Relaxed crystal structures

Ca3YNi8 (R3m), relaxed in r2SCAN:
{"group": "R3m", "cell": {"a": 5.035, "c": 24.662}, "sites": [["Ca", "3a", 0, 0, 0], ["Ca", "3a", 0, 0, 0.1237], ["Ca", "3a", 0, 0, 0.4955], ["Y", "3a", 0, 0, 0.6219], ["Ni", "3a", 0, 0, 0.3102], ["Ni", "3a", 0, 0, 0.8102], ["Ni", "9b", 0.1652, 0.8348, 0.8947], ["Ni", "9b", 0.1681, 0.8319, 0.3924]]}

ErMg3Ni8 (R3m), relaxed in r2SCAN:
{"group": "R3m", "cell": {"a": 4.822, "c": 23.72}, "sites": [["Er", "3a", 0, 0, 0], ["Mg", "3a", 0, 0, 0.1279], ["Mg", "3a", 0, 0, 0.4976], ["Mg", "3a", 0, 0, 0.6186], ["Ni", "3a", 0, 0, 0.3112], ["Ni", "3a", 0, 0, 0.8118], ["Ni", "9b", 0.1667, 0.8333, 0.3963], ["Ni", "9b", 0.1677, 0.8323, 0.8941]]}

UMg3Ni8 (R3m), relaxed in r2SCAN:
{"group": "R3m", "cell": {"a": 4.829, "c": 23.7}, "sites": [["U", "3a", 0, 0, 0], ["Mg", "3a", 0, 0, 0.1297], ["Mg", "3a", 0, 0, 0.4961], ["Mg", "3a", 0, 0, 0.6158], ["Ni", "3a", 0, 0, 0.3114], ["Ni", "3a", 0, 0, 0.812], ["Ni", "9b", 0.1669, 0.8331, 0.8953], ["Ni", "9b", 0.1681, 0.8319, 0.3952]]}

Sc3Ni8Ag (R3m), relaxed in r2SCAN:
{"group": "R3m", "cell": {"a": 4.811, "c": 23.639}, "sites": [["Sc", "3a", 0, 0, 0], ["Sc", "3a", 0, 0, 0.1294], ["Sc", "3a", 0, 0, 0.5126], ["Ni", "3a", 0, 0, 0.3183], ["Ni", "3a", 0, 0, 0.818], ["Ni", "9b", 0.1665, 0.8335, 0.4024], ["Ni", "9b", 0.1683, 0.8317, 0.9006], ["Ag", "3a", 0, 0, 0.6329]]}

Li3TmNi8 (R3m), relaxed in r2SCAN:
{"group": "R3m", "cell": {"a": 4.739, "c": 23.258}, "sites": [["Li", "3a", 0, 0, 0], ["Li", "3a", 0, 0, 0.1159], ["Li", "3a", 0, 0, 0.4846], ["Tm", "3a", 0, 0, 0.615], ["Ni", "3a", 0, 0, 0.303], ["Ni", "3a", 0, 0, 0.8021], ["Ni", "9b", 0.1661, 0.8339, 0.387], ["Ni", "9b", 0.167, 0.833, 0.884]]}

UMg3Ni8 (R3m), no spin, relaxed in r2SCAN:
{"group": "R3m", "cell": {"a": 4.814, "c": 23.588}, "sites": [["U", "3a", 0, 0, 0], ["Mg", "3a", 0, 0, 0.1304], ["Mg", "3a", 0, 0, 0.4964], ["Mg", "3a", 0, 0, 0.6161], ["Ni", "3a", 0, 0, 0.3121], ["Ni", "3a", 0, 0, 0.8127], ["Ni", "9b", 0.1661, 0.8339, 0.8968], ["Ni", "9b", 0.1686, 0.8314, 0.395]]}
